Relaxed structures: P6422 TaSi2(0001) on Im-3m Ta(110)

4 cells of TaSi2(0001) on 10 of Ta(110), with [11-20] along [1-10]; the film is strained by −0.3% and −2.3% in the plane and +0.7% along its normal. The learned potential PET-MAD placed the film on the substrate, for up to three pairs of terminations. DFT then relaxed up to 6 Å on each side of the interface, with the rest of the substrate held and the rest of the film rigid, and the same atoms of each slab alone.

The interface (48 Si and 74 Ta atoms), relaxed in r2SCAN+rVV10:
122
Lattice="-3.8036 2.6896 0 -9.509 -13.4478 0 0 0 35.84" pbc="T T F"
Ta -10.459 -10.761 6.686
Ta -11.41 -8.071 6.686
Ta -8.557 -8.071 6.686
Ta -9.508 -5.382 6.686
Ta -6.656 -5.382 6.686
Ta -7.607 -2.692 6.686
Ta -4.754 -2.692 6.686
Ta -5.705 -0.003 6.686
Ta -2.852 -0.003 6.686
Ta -3.803 2.687 6.686
Ta -12.361 -9.414 8.891
Ta -9.509 -9.414 8.891
Ta -10.46 -6.725 8.891
Ta -7.607 -6.725 8.891
Ta -8.558 -4.035 8.891
Ta -5.705 -4.035 8.891
Ta -6.656 -1.346 8.891
Ta -3.803 -1.346 8.891
Ta -4.754 1.344 8.891
Ta -1.901 1.344 8.891
Ta -10.46 -10.758 11.255
Ta -7.607 -10.758 11.255
Ta -8.558 -8.069 11.255
Ta -5.705 -8.069 11.255
Ta -6.656 -5.379 11.255
Ta -3.804 -5.379 11.255
Ta -4.755 -2.69 11.255
Ta -1.902 -2.69 11.255
Ta -2.853 0 11.255
Ta 0 0 11.255
Ta -7.676 -6.687 13.55
Ta -4.82 -6.674 13.541
Ta -4.691 1.298 13.543
Ta -11.343 -12.139 13.55
Ta -12.32 -9.436 13.581
Ta -9.508 -9.414 13.577
Ta -6.697 -9.392 13.579
Ta -5.734 -3.988 13.559
Ta -2.855 -4.032 13.552
Ta -3.778 -1.388 13.559
Ta -6.822 -5.258 15.809
Ta -2.692 -0.115 15.809
Ta -11.401 -8.069 15.941
Ta -5.841 -7.894 15.869
Ta -3.95 -5.296 15.921
Ta -5.577 -0.075 15.916
Ta -3.667 2.515 15.88
Ta -10.341 -10.901 15.951
Ta -8.662 -7.931 15.952
Ta -4.759 -2.682 15.98
Si -5.657 -6.228 18.049
Si -8.328 -6.045 18.026
Si -1.164 0.699 18.026
Si -3.818 0.867 18.057
Si -8.989 -10.518 18.206
Si -10.007 -8.263 18.214
Si -4.101 -3.93 18.186
Si -5.352 -1.413 18.196
Ta -11.73 -10.319 18.323
Ta -7.263 -8.471 18.329
Ta -6.79 -3.751 18.282
Ta -2.675 -1.596 18.286
Si -10.26 -10.446 20.448
Ta -7.088 -6.073 20.373
Si -5.471 -3.762 20.44
Si -8.244 -3.651 20.403
Si -1.228 -1.694 20.408
Si -4.001 -1.586 20.443
Ta -6.639 -1.329 20.446
Ta -2.384 0.727 20.378
Si -9.258 -13.009 20.453
Si -8.73 -8.346 20.451
Ta -11.397 -8.05 20.45
Si -9.725 -5.782 20.454
Ta -9.743 -11.744 22.647
Si -8.198 -9.509 22.642
Si -10.788 -9.284 22.641
Si -6.496 -7.273 22.62
Ta -9.243 -7.048 22.647
Ta -4.954 -5.04 22.625
Si -7.704 -4.817 22.612
Si -3.45 -2.774 22.637
Si -6.024 -2.574 22.636
Si -1.77 -0.529 22.614
Ta -4.519 -0.306 22.625
Si -2.98 1.929 22.621
Si -8.962 -10.579 24.824
Ta -11.632 -10.406 24.82
Ta -7.353 -8.389 24.82
Si -10.023 -8.214 24.823
Si -5.743 -6.197 24.823
Si -8.486 -5.872 24.824
Si -4.207 -3.855 24.824
Ta -6.877 -3.682 24.82
Ta -2.598 -1.665 24.82
Si -5.268 -1.49 24.823
Si -0.989 0.527 24.823
Si -3.732 0.852 24.824
Si -10.246 -10.461 27
Si -13.014 -10.345 27.002
Si -8.735 -8.328 27.002
Ta -11.393 -8.052 27.001
Ta -7.114 -6.035 27.001
Si -9.77 -5.755 27
Si -5.491 -3.737 27
Si -8.26 -3.622 27.002
Si -3.981 -1.604 27.002
Ta -6.638 -1.328 27.001
Ta -2.359 0.689 27.001
Si -5.016 0.969 27
Ta -9.729 -11.75 29.121
Ta -9.253 -7.044 29.121
Ta -4.974 -5.026 29.121
Ta -4.499 -0.32 29.121
Si -8.154 -9.474 29.218
Si -10.823 -9.31 29.215
Si -6.544 -7.293 29.215
Si -7.678 -4.767 29.218
Si -3.399 -2.75 29.218
Si -6.069 -2.586 29.215
Si -1.79 -0.569 29.215
Si -2.924 1.957 29.218

The strained slab of P6422 TaSi2(0001) alone (48 Si and 24 Ta atoms), relaxed in r2SCAN+rVV10:
72
Lattice="-3.8036 2.6896 0 -9.509 -13.4478 0 0 0 24" pbc="T T F"
Si -8.899 -10.622 6.42
Si -10.091 -8.167 6.42
Si -5.812 -6.15 6.42
Si -8.423 -5.916 6.419
Si -4.143 -3.899 6.419
Si -5.337 -1.443 6.42
Si -1.057 0.575 6.42
Si -3.668 0.808 6.42
Ta -11.635 -10.403 6.592
Ta -7.355 -8.386 6.591
Ta -6.88 -3.68 6.591
Ta -2.601 -1.662 6.591
Si -10.245 -10.453 8.692
Si -13.024 -10.354 8.692
Si -5.966 -8.436 8.692
Si -8.745 -8.337 8.692
Ta -11.397 -8.051 8.72
Ta -7.117 -6.033 8.72
Si -5.49 -3.73 8.692
Si -8.269 -3.63 8.692
Si -1.211 -1.712 8.692
Si -3.99 -1.613 8.692
Ta -6.642 -1.327 8.72
Ta -2.363 0.691 8.72
Ta -9.733 -11.748 10.911
Si -8.203 -9.5 10.905
Si -10.787 -9.291 10.905
Si -6.507 -7.274 10.905
Ta -9.257 -7.042 10.911
Ta -4.978 -5.025 10.911
Si -7.728 -4.793 10.905
Si -3.449 -2.776 10.905
Si -6.032 -2.567 10.905
Si -1.753 -0.55 10.905
Ta -4.503 -0.318 10.911
Si -2.973 1.931 10.905
Si -8.964 -10.577 13.098
Ta -11.634 -10.405 13.094
Ta -7.356 -8.387 13.094
Si -10.025 -8.212 13.097
Si -5.746 -6.195 13.097
Si -8.489 -5.87 13.098
Si -4.21 -3.853 13.098
Ta -6.88 -3.681 13.094
Ta -2.601 -1.663 13.094
Si -5.271 -1.488 13.097
Si -0.992 0.529 13.097
Si -3.734 0.854 13.098
Si -10.248 -10.46 15.274
Si -13.017 -10.344 15.276
Si -5.969 -8.443 15.274
Si -8.738 -8.327 15.276
Ta -11.395 -8.05 15.275
Ta -7.116 -6.033 15.275
Si -5.494 -3.736 15.274
Si -8.262 -3.62 15.276
Si -1.215 -1.719 15.274
Si -3.983 -1.603 15.276
Ta -6.641 -1.326 15.275
Ta -2.362 0.691 15.275
Ta -9.731 -11.749 17.395
Ta -9.256 -7.042 17.395
Ta -4.977 -5.025 17.395
Ta -4.501 -0.318 17.395
Si -8.156 -9.472 17.492
Si -10.826 -9.308 17.489
Si -6.547 -7.291 17.489
Si -7.681 -4.765 17.492
Si -3.402 -2.748 17.492
Si -6.072 -2.584 17.489
Si -1.792 -0.567 17.489
Si -2.927 1.959 17.492
